Relaxed crystal structures

Ag2F (P-3m1), relaxed in r2SCAN+D4:
{"group": "P-3m1", "cell": {"a": 2.975, "c": 5.719}, "sites": [["Ag", "2d", "1/3", "2/3", 0.3068], ["F", "1a", 0, 0, 0]]}

Sc2C (P-3m1), relaxed in LDA:
{"group": "P-3m1", "cell": {"a": 3.252, "c": 5.571}, "sites": [["Sc", "2d", "1/3", "2/3", 0.2178], ["C", "1a", 0, 0, 0]]}
